Relaxed structures from a DFT study of Br on O's site in Ta2O5 (C2/c)

They can include metastable forms and reference structures, such as a clean host or a free molecule. Learned potentials proposed many of the starting structures, and made any amorphous part.

A periodic cell (BrO119Ta48, charge +1), relaxed in r2SCAN:
168
Lattice="-12.8228 0 -0.0563 -3.7247 7.3006 -10.7666 -3.7247 -7.3006 -10.7666" pbc="T T T"
O -17.755 -0.301 -20.908
Br -7.792 -0.097 -20.191
O -10.655 -0.299 -19.526
O -13.124 0.275 -19.012
O -15.958 -0.255 -18.729
O -12.078 -2.079 -18.181
O -18.421 0.354 -18.161
Ta -10.235 -1.189 -17.588
Ta -16.605 1.199 -17.54
O -14.85 1.963 -17.501
O -8.453 -0.515 -17.391
Ta -13.084 1.245 -17.449
Ta -6.651 -1.173 -17.347
O -11.249 0.365 -16.861
O -17.659 2.765 -16.901
O -17.638 -2.081 -16.84
O -7.33 -2.696 -16.258
O -13.763 -0.259 -16.333
O -7.348 2.151 -16.309
O -10.253 -2.169 -16.034
O -16.598 0.266 -15.975
O -10.24 2.733 -16.03
O -12.752 -2.767 -15.489
O -12.745 2.103 -15.496
O -6.309 -0.345 -15.434
Ta -17.318 3.624 -14.955
Ta -10.92 -3.662 -14.905
Ta -17.307 -1.262 -14.893
Ta -10.901 1.231 -14.922
O -15.542 2.929 -14.851
O -9.143 -4.371 -14.814
O -15.53 -1.956 -14.815
Ta -13.765 -1.216 -14.766
O -9.133 0.506 -14.813
Ta -13.765 3.639 -14.759
Ta -7.367 -3.676 -14.711
Ta -7.357 1.208 -14.721
O -11.922 -0.325 -14.183
O -11.93 4.534 -14.177
O -5.511 -2.796 -14.11
O -5.511 2.083 -14.148
O -14.446 -4.57 -13.641
O -8.021 -2.163 -13.599
O -14.432 0.282 -13.642
O -8.028 2.706 -13.621
O -14.429 5.131 -13.63
O -17.337 -5.149 -13.357
O -17.354 4.606 -13.409
O -10.912 -2.673 -13.347
O -17.317 -0.28 -13.334
O -10.914 2.18 -13.345
O -7.026 -4.534 -12.766
O -13.412 -2.06 -12.807
O -7.001 0.352 -12.784
O -13.424 2.791 -12.81
O -7.044 5.219 -12.824
Ta -11.556 -1.132 -12.272
Ta -5.212 6.119 -12.257
Ta -11.596 -6.055 -12.217
O -9.832 -5.337 -12.162
Ta -5.172 -3.642 -12.189
O -9.787 -0.451 -12.152
Ta -5.164 1.247 -12.197
O -16.216 1.964 -12.163
Ta -11.591 3.681 -12.223
Ta -8.074 -6.1 -12.128
Ta -14.427 -3.582 -12.089
O -16.227 -2.931 -12.146
Ta -14.441 1.253 -12.072
O -9.811 4.387 -12.145
Ta -14.448 6.114 -12.079
Ta -8.014 -1.18 -12.044
Ta -8.041 3.675 -12.049
O -12.603 -4.489 -11.48
O -12.595 0.369 -11.499
O -6.214 2.761 -11.467
O -12.605 5.22 -11.484
O -6.19 -2.099 -11.447
O -15.089 -5.122 -10.966
O -15.109 -0.258 -10.961
O -8.719 -2.659 -10.919
O -8.715 2.176 -10.931
O -15.131 4.666 -10.899
O -8.726 7.044 -10.939
O -11.561 -7.025 -10.655
O -11.546 -2.09 -10.67
O -11.585 2.715 -10.656
O -5.23 5.059 -10.746
O -5.162 -4.63 -10.607
O -5.169 0.284 -10.622
O -7.796 -5.172 -10.115
O -14.086 -2.762 -10.125
O -7.679 -0.328 -10.094
O -14.096 2.106 -10.127
O -7.7 4.531 -10.11
Ta -12.2 -3.545 -9.588
Ta -6.134 -5.944 -9.532
O -10.48 -4.351 -9.451
Ta -5.839 -1.209 -9.513
O -10.482 0.503 -9.452
Ta -12.26 1.218 -9.538
Ta -5.853 3.628 -9.532
Ta -12.243 6.067 -9.535
Ta -14.825 -5.945 -9.366
O -4.069 -1.932 -9.422
Ta -15.121 -1.209 -9.386
Ta -8.709 1.216 -9.361
O -4.069 2.946 -9.421
Ta -15.113 3.64 -9.364
O -10.479 5.347 -9.449
Ta -8.714 6.07 -9.367
Ta -8.762 -3.55 -9.312
O -13.163 -5.172 -8.783
O -6.871 -2.761 -8.772
O -13.282 -0.327 -8.805
O -6.864 2.103 -8.772
O -13.257 4.532 -8.791
O -2.976 -4.631 -8.236
O -9.412 -2.092 -8.228
O -2.969 0.282 -8.219
O -9.372 2.715 -8.243
O -2.903 5.063 -8.096
O -12.239 -2.658 -7.98
O -12.244 2.174 -7.968
O -5.829 4.666 -8.002
O -5.866 -5.121 -7.932
O -5.851 -0.258 -7.936
O -14.769 -2.102 -7.451
O -8.356 -4.492 -7.42
O -8.365 0.369 -7.402
O -14.744 2.761 -7.431
Ta -12.946 -1.178 -6.855
Ta -6.528 -3.575 -6.816
O -4.73 -2.93 -6.75
Ta -6.519 1.251 -6.822
Ta -12.918 3.674 -6.85
O -11.147 4.386 -6.753
Ta -2.961 -3.646 -6.652
O -11.172 -0.453 -6.747
O -4.743 1.963 -6.735
Ta -9.369 3.684 -6.676
Ta -9.404 -1.134 -6.629
Ta -2.97 1.249 -6.646
O -7.545 -2.057 -6.091
O -13.957 0.352 -6.115
O -7.534 2.792 -6.088
O -10.046 -2.675 -5.553
O -3.643 -0.281 -5.566
O -10.043 2.179 -5.556
O -12.938 -2.164 -5.301
O -6.528 0.284 -5.254
O -12.933 2.707 -5.278
O -2.625 -2.798 -4.733
O -9.038 -0.327 -4.718
O -2.626 2.082 -4.694
Ta -13.604 1.205 -4.177
O -5.429 -1.955 -4.082
Ta -7.193 -1.219 -4.133
O -11.827 0.507 -4.089
Ta -3.65 -1.261 -4.008
Ta -10.058 1.226 -3.982
O -1.829 -0.345 -3.412
O -8.215 2.103 -3.402
O -4.362 0.266 -2.926
O -7.197 -0.258 -2.566
O -9.711 0.365 -2.04
O -12.505 -0.519 -1.512
O -2.539 0.353 -0.741

A periodic cell (BrO119Ta48, charge +3), relaxed in r2SCAN:
168
Lattice="-12.8228 0 -0.0563 -3.7247 7.3006 -10.7666 -3.7247 -7.3006 -10.7666" pbc="T T T"
O -17.715 -0.299 -20.856
Br -7.658 -0.263 -20.541
O -10.596 -0.334 -19.575
O -13.089 0.271 -19.024
O -15.926 -0.246 -18.679
O -12.053 -2.081 -18.192
O -18.42 0.36 -18.192
O -8.407 -0.481 -17.678
Ta -10.219 -1.209 -17.624
Ta -16.573 1.22 -17.497
Ta -13.065 1.228 -17.454
O -14.829 1.97 -17.473
Ta -6.634 -1.181 -17.356
O -11.232 0.356 -16.877
O -17.645 2.771 -16.871
O -17.629 -2.085 -16.845
O -7.357 -2.663 -16.266
O -13.751 -0.267 -16.338
O -7.333 2.149 -16.298
O -10.213 -2.162 -16.059
O -16.592 0.266 -15.953
O -10.232 2.718 -16.042
O -12.732 -2.764 -15.498
O -12.741 2.107 -15.496
O -6.305 -0.341 -15.45
Ta -10.879 1.216 -14.956
Ta -10.92 -3.664 -14.91
Ta -17.303 -1.281 -14.89
O -9.116 0.483 -14.862
Ta -17.309 3.645 -14.942
O -9.142 -4.373 -14.822
O -15.527 -1.967 -14.817
Ta -13.765 -1.225 -14.767
O -15.549 2.941 -14.831
Ta -13.759 3.626 -14.754
Ta -7.373 -3.673 -14.721
Ta -7.346 1.197 -14.711
O -11.916 -0.325 -14.196
O -11.962 4.534 -14.161
O -5.51 -2.808 -14.112
O -5.512 2.122 -14.126
O -14.429 0.279 -13.652
O -14.448 -4.57 -13.625
O -8.017 -2.17 -13.602
O -8.056 2.681 -13.616
O -14.469 5.162 -13.592
O -17.353 -5.16 -13.361
O -10.904 -2.669 -13.357
O -10.904 2.157 -13.355
O -17.253 4.703 -13.401
O -17.32 -0.289 -13.338
O -7.038 -4.543 -12.774
O -13.407 -2.067 -12.807
O -6.996 0.34 -12.791
O -13.432 2.792 -12.807
O -7.097 5.186 -12.824
Ta -11.542 -1.113 -12.301
Ta -11.58 3.618 -12.25
Ta -5.428 6.016 -12.306
Ta -11.601 -6.055 -12.202
Ta -8.095 -6.096 -12.153
O -9.84 -5.332 -12.166
Ta -5.165 -3.658 -12.192
O -9.775 -0.447 -12.169
Ta -5.159 1.228 -12.197
O -16.219 1.958 -12.162
Ta -14.421 -3.582 -12.073
O -16.226 -2.943 -12.138
Ta -14.452 1.228 -12.074
O -9.83 4.378 -12.142
Ta -8.007 -1.199 -12.041
Ta -8.104 3.576 -12.004
Ta -14.313 6.048 -12.007
O -12.587 -4.482 -11.465
O -12.594 0.37 -11.506
O -6.239 2.732 -11.465
O -12.619 5.228 -11.491
O -6.186 -2.119 -11.44
O -15.111 -0.272 -10.965
O -15.063 -5.126 -10.931
O -8.719 -2.664 -10.916
O -8.762 2.117 -10.924
O -15.143 4.654 -10.883
O -8.719 7.044 -10.949
O -5.311 5.035 -10.755
O -11.512 -2.057 -10.676
O -11.591 2.71 -10.656
O -11.55 -7.037 -10.645
O -5.123 -4.685 -10.627
O -5.165 0.275 -10.614
O -7.794 -5.169 -10.113
O -14.071 -2.756 -10.115
O -7.68 -0.343 -10.084
O -14.096 2.093 -10.127
O -7.725 4.489 -10.111
Ta -6.17 -5.945 -9.573
Ta -12.168 -3.485 -9.608
O -10.472 -4.349 -9.452
Ta -5.833 -1.216 -9.51
Ta -12.268 1.205 -9.536
Ta -5.873 3.572 -9.524
Ta -12.219 6.083 -9.471
O -4.069 -1.952 -9.415
Ta -15.132 -1.217 -9.379
O -10.498 0.473 -9.435
O -4.069 2.939 -9.428
Ta -15.111 3.608 -9.35
O -10.464 5.338 -9.445
Ta -8.703 6.059 -9.384
Ta -14.721 -5.902 -9.313
Ta -8.77 -3.527 -9.294
Ta -8.732 1.161 -9.323
O -13.104 -5.139 -8.754
O -6.868 -2.768 -8.768
O -13.288 -0.329 -8.799
O -6.878 2.066 -8.77
O -13.239 4.532 -8.79
O -2.997 -4.681 -8.22
O -9.424 -2.084 -8.219
O -2.966 0.286 -8.227
O -9.37 2.696 -8.237
O -2.886 5.081 -8.119
O -5.857 -5.145 -7.965
O -12.218 -2.64 -7.976
O -12.247 2.169 -7.969
O -5.834 4.614 -8.004
O -5.854 -0.273 -7.925
O -14.769 -2.12 -7.453
O -8.35 -4.497 -7.426
O -8.371 0.357 -7.386
O -14.745 2.771 -7.435
Ta -12.949 -1.182 -6.857
Ta -6.531 -3.584 -6.83
O -4.727 -2.944 -6.752
Ta -6.513 1.232 -6.813
Ta -12.896 3.671 -6.848
O -11.132 4.384 -6.751
O -11.179 -0.443 -6.72
Ta -2.974 1.26 -6.655
O -4.747 1.965 -6.742
Ta -9.354 3.675 -6.675
Ta -2.966 -3.66 -6.645
Ta -9.419 -1.137 -6.602
O -7.551 -2.079 -6.086
O -13.972 0.348 -6.113
O -7.534 2.784 -6.088
O -3.678 -0.287 -5.608
O -10.063 -2.675 -5.535
O -10.05 2.177 -5.541
O -12.947 -2.16 -5.298
O -12.921 2.69 -5.279
O -6.531 0.277 -5.24
O -2.632 -2.791 -4.721
O -9.046 -0.33 -4.703
O -2.636 2.086 -4.71
Ta -13.61 1.201 -4.185
O -5.451 -1.974 -4.095
Ta -3.695 -1.254 -4.066
Ta -7.21 -1.219 -4.127
O -11.845 0.484 -3.996
Ta -10.068 1.234 -3.964
O -1.851 -0.35 -3.412
O -8.221 2.102 -3.395
O -4.375 0.247 -2.939
O -7.217 -0.264 -2.557
O -9.733 0.366 -2.005
O -12.642 -0.383 -0.867
O -2.554 0.345 -0.745

A periodic cell (BrO119Ta48, charge +2, atomic moments summing to 0.8 μB), relaxed in r2SCAN:
168
Lattice="-12.8228 0 -0.0563 -3.7247 7.3006 -10.7666 -3.7247 -7.3006 -10.7666" pbc="T T T"
O -17.752 -0.305 -20.885
Br -7.779 -0.172 -20.232
O -10.642 -0.309 -19.546
O -13.114 0.272 -19.018
O -15.952 -0.254 -18.714
O -12.068 -2.079 -18.184
O -18.421 0.353 -18.173
Ta -10.247 -1.201 -17.608
O -8.427 -0.494 -17.553
Ta -16.59 1.203 -17.525
Ta -13.077 1.238 -17.453
O -14.842 1.965 -17.491
Ta -6.622 -1.19 -17.344
O -11.244 0.363 -16.869
O -17.653 2.762 -16.894
O -17.632 -2.087 -16.839
O -7.348 -2.677 -16.257
O -13.759 -0.263 -16.336
O -7.341 2.147 -16.305
O -10.23 -2.16 -16.047
O -16.595 0.263 -15.966
O -10.238 2.729 -16.034
O -12.738 -2.763 -15.494
O -12.744 2.104 -15.498
O -6.306 -0.347 -15.439
Ta -17.314 3.625 -14.955
Ta -10.923 -3.666 -14.905
Ta -17.301 -1.27 -14.885
Ta -10.891 1.231 -14.931
O -9.143 -4.369 -14.819
O -15.526 -1.962 -14.813
Ta -13.764 -1.217 -14.767
O -9.125 0.494 -14.844
O -15.542 2.935 -14.843
Ta -13.759 3.633 -14.76
Ta -7.369 -3.677 -14.711
Ta -7.353 1.204 -14.716
O -11.919 -0.325 -14.188
O -11.949 4.539 -14.169
O -5.509 -2.802 -14.108
O -5.51 2.09 -14.141
O -14.447 -4.571 -13.634
O -8.018 -2.166 -13.599
O -14.43 0.282 -13.649
O -8.039 2.696 -13.62
O -14.453 5.145 -13.616
O -17.343 -5.154 -13.356
O -10.907 -2.671 -13.352
O -10.914 2.178 -13.35
O -17.328 4.631 -13.41
O -17.315 -0.286 -13.33
O -7.032 -4.539 -12.768
O -13.411 -2.064 -12.807
O -6.998 0.347 -12.785
O -13.428 2.794 -12.809
O -7.052 5.211 -12.824
Ta -11.549 -1.121 -12.288
Ta -5.262 6.093 -12.263
Ta -11.601 -6.058 -12.209
O -9.838 -5.335 -12.167
Ta -5.17 -3.65 -12.188
O -9.781 -0.446 -12.163
Ta -5.162 1.241 -12.197
O -16.216 1.961 -12.162
Ta -11.592 3.668 -12.225
Ta -8.088 -6.099 -12.14
Ta -14.424 -3.581 -12.082
O -16.228 -2.938 -12.139
Ta -14.445 1.243 -12.076
O -9.819 4.384 -12.145
Ta -14.421 6.098 -12.053
Ta -8.011 -1.186 -12.043
Ta -8.058 3.654 -12.041
O -12.6 -4.488 -11.475
O -12.594 0.369 -11.503
O -6.221 2.753 -11.467
O -12.616 5.223 -11.481
O -6.189 -2.111 -11.443
O -15.083 -5.129 -10.952
O -15.11 -0.264 -10.965
O -8.723 -2.656 -10.917
O -8.726 2.163 -10.929
O -15.127 4.651 -10.888
O -8.729 7.044 -10.947
O -11.532 -2.075 -10.674
O -11.588 2.712 -10.654
O -5.258 5.05 -10.745
O -11.562 -7.029 -10.648
O -5.145 -4.66 -10.613
O -5.168 0.281 -10.618
O -7.808 -5.165 -10.116
O -14.083 -2.76 -10.122
O -7.678 -0.332 -10.091
O -14.093 2.093 -10.125
O -7.71 4.519 -10.11
Ta -12.189 -3.515 -9.599
Ta -6.17 -5.933 -9.549
O -10.48 -4.347 -9.451
Ta -5.836 -1.21 -9.511
Ta -12.256 1.207 -9.539
Ta -5.862 3.601 -9.529
Ta -12.242 6.066 -9.515
O -4.069 -1.941 -9.419
Ta -15.127 -1.211 -9.384
O -10.484 0.489 -9.449
Ta -8.716 1.199 -9.354
O -4.07 2.941 -9.42
Ta -15.106 3.614 -9.361
O -10.478 5.341 -9.448
Ta -8.716 6.065 -9.38
Ta -14.778 -5.927 -9.344
Ta -8.771 -3.528 -9.301
O -13.142 -5.159 -8.776
O -6.872 -2.763 -8.77
O -13.284 -0.33 -8.804
O -6.868 2.086 -8.77
O -13.25 4.524 -8.786
O -2.992 -4.66 -8.229
O -9.422 -2.082 -8.223
O -2.968 0.282 -8.22
O -9.37 2.709 -8.241
O -2.889 5.063 -8.1
O -12.232 -2.651 -7.979
O -12.241 2.166 -7.967
O -5.834 4.646 -8.006
O -5.867 -5.132 -7.943
O -5.852 -0.266 -7.93
O -14.77 -2.112 -7.453
O -8.357 -4.491 -7.423
O -8.368 0.368 -7.394
O -14.743 2.76 -7.428
Ta -12.948 -1.182 -6.855
Ta -6.532 -3.576 -6.819
O -4.73 -2.938 -6.753
Ta -6.516 1.241 -6.818
Ta -12.906 3.663 -6.85
O -11.14 4.383 -6.751
Ta -2.964 -3.653 -6.652
O -11.177 -0.446 -6.734
O -4.745 1.961 -6.734
Ta -9.365 3.675 -6.673
Ta -9.411 -1.126 -6.614
Ta -2.973 1.246 -6.643
O -7.547 -2.064 -6.088
O -13.961 0.349 -6.112
O -7.532 2.791 -6.088
O -3.65 -0.287 -5.572
O -10.052 -2.672 -5.546
O -10.045 2.176 -5.548
O -12.942 -2.165 -5.3
O -12.924 2.696 -5.275
O -6.529 0.281 -5.245
O -2.628 -2.801 -4.732
O -9.039 -0.327 -4.711
O -2.628 2.086 -4.698
Ta -13.606 1.202 -4.176
O -5.434 -1.963 -4.083
Ta -7.195 -1.219 -4.128
Ta -3.66 -1.266 -4.019
O -11.833 0.493 -4.047
Ta -10.063 1.228 -3.971
O -1.833 -0.349 -3.406
O -8.217 2.104 -3.4
O -4.366 0.261 -2.932
O -7.201 -0.261 -2.561
O -9.714 0.363 -2.027
O -12.536 -0.494 -1.328
O -2.544 0.35 -0.733

A periodic cell (BrO49Ta20, charge +3), relaxed in r2SCAN:
70
Lattice="6.4114 -7.3006 0.0282 -7.7548 -2.4335 5.341 -5.068 -7.3006 -5.3974" pbc="T T T"
Ta -1.106 -13.252 -4.142
Br -5.659 -7.828 -4.113
Ta -3.72 -10.894 -3.912
Ta -3.291 -5.953 -3.932
O -1.774 -10.092 -3.376
O -1.909 -14.895 -3.334
O 2.045 -12.012 -2.832
O -4.235 -9.52 -2.694
O -7.18 -9.936 -2.629
O -0.754 -12.473 -2.535
O -0.779 -7.551 -2.543
O -3.252 -11.855 -2.025
O 3.144 -9.412 -2.026
O -3.273 -6.94 -2.019
Ta -1.431 -10.858 -1.484
O 0.362 -10.231 -1.373
Ta -7.856 -8.491 -1.443
Ta -1.391 -6.063 -1.38
Ta 2.087 -6.11 -1.358
O 0.338 -5.326 -1.372
Ta -4.298 -13.371 -1.305
O -6.078 -12.666 -1.335
Ta 2.116 -10.966 -1.276
O -6.054 -7.779 -1.331
Ta -4.279 -8.456 -1.143
O -2.453 -14.242 -0.665
O -8.889 -11.865 -0.703
O -2.404 -9.357 -0.668
O 3.894 -6.947 -0.726
O -2.386 -4.437 -0.707
O -4.969 -14.901 -0.17
O -4.968 -10.017 -0.166
O 1.423 -7.553 -0.156
O -4.889 -5.122 -0.126
O 1.388 -2.601 -0.065
O -1.379 -11.819 0.137
O -7.841 -9.481 0.104
O -7.788 -14.434 0.165
O -1.394 -6.968 0.21
O -1.297 -1.837 0.249
O -10.337 -10.062 0.635
O -3.891 -2.743 0.618
O -3.933 -12.527 0.666
O -3.918 -7.639 0.703
O 2.343 -5.176 0.669
Ta -8.431 -5.962 1.14
Ta -8.53 -10.966 1.223
O -6.783 -11.754 1.28
O -0.323 -9.276 1.334
Ta -2.044 -8.482 1.261
O -6.73 -6.823 1.291
O -0.397 -4.306 1.316
Ta -2.221 -3.735 1.29
Ta -5.042 -11.042 1.352
Ta 1.43 -8.518 1.415
Ta -4.986 -6.105 1.448
O -3.138 -10.05 1.936
O -9.449 -7.604 1.95
O -3.109 -5.218 2.06
O -5.687 -9.51 2.442
O 0.705 -7.042 2.538
O -5.639 -4.614 2.533
O -8.526 -5.142 2.814
O -2.106 -7.577 2.861
O -4.619 -6.975 3.358
O -4.619 -2.092 3.356
Ta -2.81 -10.826 3.683
O -1.027 -10.217 3.923
Ta -2.765 -6.104 4.007
Ta -5.638 -3.613 4.083

A periodic cell (BrO49Ta20, charge +3), relaxed in HSE06:
70
Lattice="6.4114 -7.3006 0.0282 -7.7548 -2.4335 5.341 -5.068 -7.3006 -5.3974" pbc="T T T"
Br -5.246 -7.534 -4.468
Ta -1.107 -13.257 -4.173
Ta -3.74 -10.876 -3.899
Ta -3.22 -5.878 -3.898
O -1.821 -14.932 -3.398
O -1.772 -10.037 -3.391
O 2.063 -12.02 -2.815
O -4.261 -9.464 -2.747
O -0.782 -12.439 -2.59
O -7.206 -9.958 -2.635
O -0.738 -7.527 -2.53
O -3.265 -11.819 -2.046
O 3.071 -9.464 -2.046
O -3.216 -6.944 -2.034
Ta -1.447 -10.849 -1.523
Ta -7.836 -8.481 -1.475
O -6.036 -7.754 -1.531
O -6.062 -12.707 -1.358
O 0.34 -10.24 -1.392
Ta -4.262 -13.367 -1.302
Ta -1.39 -6.093 -1.306
Ta 2.07 -6.125 -1.345
O 0.338 -5.345 -1.297
Ta 2.044 -11.055 -1.217
Ta -4.28 -8.404 -1.209
O -2.415 -14.223 -0.674
O -8.889 -11.83 -0.726
O -2.43 -9.365 -0.674
O 3.855 -6.971 -0.699
O -2.499 -4.592 -0.683
O -4.98 -9.959 -0.205
O -4.912 -14.855 -0.141
O 1.414 -7.576 -0.126
O -5.003 -5.173 -0.127
O 1.403 -2.605 -0.058
O -1.59 -2.266 0.02
O -7.836 -14.416 0.105
O -1.374 -11.816 0.077
O -7.791 -9.456 0.067
O -1.41 -7.054 0.227
O -10.236 -10.002 0.641
O -4.015 -2.818 0.641
O -3.915 -12.485 0.651
O -3.957 -7.629 0.674
O 2.349 -5.173 0.687
Ta -8.403 -5.915 1.143
O -6.752 -11.696 1.244
Ta -5.008 -10.975 1.297
Ta -8.487 -10.914 1.255
Ta -2.1 -8.584 1.273
O -6.726 -6.778 1.326
O -0.39 -4.328 1.348
Ta -2.188 -3.69 1.26
O -0.352 -9.275 1.447
Ta 1.425 -8.546 1.426
Ta -4.961 -6.109 1.482
O -3.186 -10.069 1.98
O -9.385 -7.524 2.021
O -3.153 -5.229 2.048
O -5.694 -9.515 2.462
O 0.781 -7.044 2.562
O -5.654 -4.574 2.582
O -8.414 -4.964 2.741
O -2.135 -7.601 2.84
O -4.648 -6.987 3.361
O -4.614 -2.078 3.368
Ta -3.045 -11.04 3.841
Ta -2.73 -6.139 3.935
Ta -5.486 -3.671 4.151
O -1.162 -10.116 4.543

A periodic cell (BrO49Ta20, charge +2, net moment 1 μB), relaxed in HSE06:
70
Lattice="6.4114 -7.3006 0.0282 -7.7548 -2.4335 5.341 -5.068 -7.3006 -5.3974" pbc="T T T"
Ta -1.1 -13.241 -4.154
Br -5.366 -7.455 -4.202
Ta -3.726 -10.875 -3.9
Ta -3.272 -5.91 -3.919
O -1.847 -14.913 -3.382
O -1.776 -10.057 -3.378
O 2.087 -11.986 -2.812
O -7.192 -9.941 -2.653
O -4.261 -9.482 -2.725
O -0.78 -12.435 -2.567
O -0.757 -7.551 -2.555
O -3.267 -11.83 -2.035
O 3.102 -9.436 -2.041
O -3.221 -6.954 -2.003
Ta -1.438 -10.852 -1.49
Ta -7.853 -8.494 -1.473
O -6.078 -12.7 -1.353
O 0.35 -10.247 -1.381
O -6.047 -7.783 -1.438
Ta -4.282 -13.358 -1.304
Ta -1.403 -6.111 -1.336
Ta 2.081 -6.106 -1.347
O 0.333 -5.361 -1.326
Ta 2.102 -10.98 -1.249
Ta -4.276 -8.432 -1.177
O -2.436 -14.242 -0.688
O -8.891 -11.843 -0.711
O -2.423 -9.368 -0.667
O 3.867 -6.965 -0.698
O -2.481 -4.583 -0.694
O -4.933 -14.866 -0.152
O -4.948 -9.977 -0.158
O 1.422 -7.564 -0.133
O -4.967 -5.138 -0.131
O 1.411 -2.609 -0.051
O -1.552 -2.264 0.015
O -7.848 -14.397 0.113
O -1.394 -11.837 0.09
O -7.812 -9.469 0.065
O -1.407 -7.046 0.214
O -3.929 -12.508 0.643
O -10.271 -10.021 0.628
O -3.994 -2.796 0.641
O -3.94 -7.628 0.687
O 2.341 -5.169 0.686
Ta -8.421 -5.969 1.144
Ta -8.504 -10.945 1.225
Ta -2.171 -3.683 1.243
O -6.749 -11.688 1.265
Ta -2.096 -8.56 1.299
O -6.715 -6.779 1.313
Ta -4.986 -11.002 1.356
O -0.341 -9.259 1.404
Ta 1.431 -8.53 1.416
Ta -4.955 -6.077 1.449
O -0.382 -4.332 1.353
O -3.163 -10.071 1.99
O -9.408 -7.58 1.985
O -3.144 -5.215 2.039
O -5.688 -9.5 2.465
O 0.759 -7.047 2.563
O -5.648 -4.589 2.576
O -8.495 -5.053 2.731
O -2.135 -7.579 2.845
O -4.639 -6.978 3.361
O -4.613 -2.087 3.357
Ta -2.887 -10.96 3.883
Ta -2.773 -6.089 3.957
Ta -5.599 -3.619 4.12
O -1.061 -10.225 4.157

A periodic cell (BrO49Ta20, charge +1), relaxed in HSE06:
70
Lattice="6.4114 -7.3006 0.0282 -7.7548 -2.4335 5.341 -5.068 -7.3006 -5.3974" pbc="T T T"
Ta -1.061 -13.241 -4.14
Br -5.409 -7.389 -4.062
Ta -3.706 -10.871 -3.917
Ta -3.335 -5.943 -3.941
O -1.861 -14.894 -3.361
O -1.784 -10.064 -3.375
O 2.112 -11.951 -2.819
O -7.183 -9.925 -2.654
O -4.265 -9.505 -2.711
O -0.786 -12.417 -2.556
O -0.764 -7.562 -2.562
O -3.263 -11.834 -2.032
O 3.113 -9.417 -2.031
O -3.215 -6.956 -1.979
Ta -1.44 -10.857 -1.46
Ta -7.851 -8.492 -1.466
O -6.077 -12.692 -1.356
O 0.352 -10.252 -1.37
Ta -1.41 -6.113 -1.353
Ta -4.285 -13.349 -1.308
Ta 2.122 -10.953 -1.255
O -6.077 -7.812 -1.261
Ta 2.093 -6.1 -1.341
O 0.336 -5.368 -1.337
Ta -4.287 -8.435 -1.188
O -2.452 -14.25 -0.689
O -8.879 -11.853 -0.713
O -2.428 -9.367 -0.663
O 3.881 -6.956 -0.705
O -2.47 -4.568 -0.698
O -4.943 -14.866 -0.163
O -4.926 -9.996 -0.147
O 1.437 -7.556 -0.136
O -4.953 -5.135 -0.146
O 1.409 -2.604 -0.064
O -1.513 -2.252 0.017
O -7.86 -14.369 0.118
O -1.413 -11.854 0.099
O -7.846 -9.486 0.066
O -1.409 -7.039 0.204
O -3.941 -12.521 0.644
O -10.297 -10.033 0.61
O -3.978 -2.782 0.642
O -3.925 -7.635 0.69
O 2.351 -5.166 0.676
Ta -8.512 -10.957 1.212
Ta -8.443 -6.006 1.165
Ta -2.149 -3.665 1.232
O -6.751 -11.681 1.279
O -0.331 -9.238 1.344
Ta -2.098 -8.552 1.299
O -6.717 -6.775 1.325
Ta -4.977 -11.002 1.373
Ta 1.435 -8.522 1.417
Ta -4.952 -6.071 1.431
O -0.367 -4.33 1.354
O -3.159 -10.075 1.988
O -9.433 -7.617 1.975
O -3.119 -5.209 2.021
O -5.683 -9.492 2.468
O 0.745 -7.041 2.56
O -5.611 -4.611 2.556
O -8.544 -5.099 2.736
O -2.123 -7.579 2.846
O -4.624 -2.087 3.341
O -4.624 -6.977 3.353
Ta -2.816 -10.918 3.898
O -1.014 -10.272 3.918
Ta -2.781 -6.074 3.95
Ta -5.643 -3.6 4.088

A periodic cell (BrO49Ta20, net moment 1 μB), relaxed in HSE06:
70
Lattice="6.4114 -7.3006 0.0282 -7.7548 -2.4335 5.341 -5.068 -7.3006 -5.3974" pbc="T T T"
Ta -0.974 -13.257 -4.119
Br -5.389 -7.437 -4.037
Ta -3.675 -10.92 -3.944
Ta -3.367 -5.935 -3.947
O -1.775 -10.071 -3.379
O -1.902 -14.942 -3.327
O 2.116 -11.936 -2.815
O -4.24 -9.542 -2.703
O -7.178 -9.945 -2.647
O -0.767 -7.563 -2.57
O -0.754 -12.435 -2.507
O -3.254 -11.845 -2.032
O 3.11 -9.413 -2.025
O -3.219 -6.958 -1.984
Ta -1.433 -10.877 -1.473
Ta -7.852 -8.483 -1.481
O -6.072 -12.66 -1.371
O 0.351 -10.242 -1.363
Ta -1.413 -6.113 -1.372
Ta -4.298 -13.34 -1.309
O -6.076 -7.826 -1.261
Ta 2.104 -6.083 -1.302
O 0.337 -5.371 -1.347
Ta 2.12 -10.944 -1.239
Ta -4.277 -8.457 -1.206
O -2.462 -14.252 -0.683
O -8.889 -11.823 -0.73
O -2.426 -9.372 -0.665
O 3.904 -6.954 -0.699
O -2.467 -4.569 -0.71
O -4.968 -14.862 -0.172
O -4.96 -5.136 -0.155
O -4.93 -9.995 -0.136
O 1.44 -7.557 -0.134
O 1.402 -2.6 -0.064
O -1.515 -2.251 0.013
O -7.888 -14.296 0.106
O -1.43 -11.848 0.109
O -7.846 -9.486 0.061
O -1.408 -7.041 0.186
O -10.296 -10.028 0.609
O -3.975 -2.788 0.639
O -3.953 -12.518 0.653
O -3.929 -7.636 0.68
O 2.364 -5.155 0.653
Ta -8.521 -10.949 1.194
Ta -8.457 -6.012 1.162
Ta -2.141 -3.668 1.23
O -6.754 -11.671 1.281
Ta -2.087 -8.556 1.289
O -6.724 -6.772 1.312
O -0.361 -4.334 1.338
Ta -4.985 -10.991 1.389
O -0.331 -9.233 1.366
Ta 1.457 -8.508 1.432
Ta -4.952 -6.08 1.422
O -3.151 -10.078 1.988
O -9.445 -7.623 1.966
O -3.128 -5.2 1.985
O -5.666 -9.488 2.499
O -5.622 -4.619 2.549
O 0.722 -7.03 2.56
O -8.548 -5.107 2.737
O -2.126 -7.571 2.829
O -4.625 -6.974 3.333
O -4.631 -2.097 3.35
Ta -2.813 -10.913 3.893
O -1.02 -10.269 3.924
Ta -2.783 -6.069 3.941
Ta -5.638 -3.61 4.087
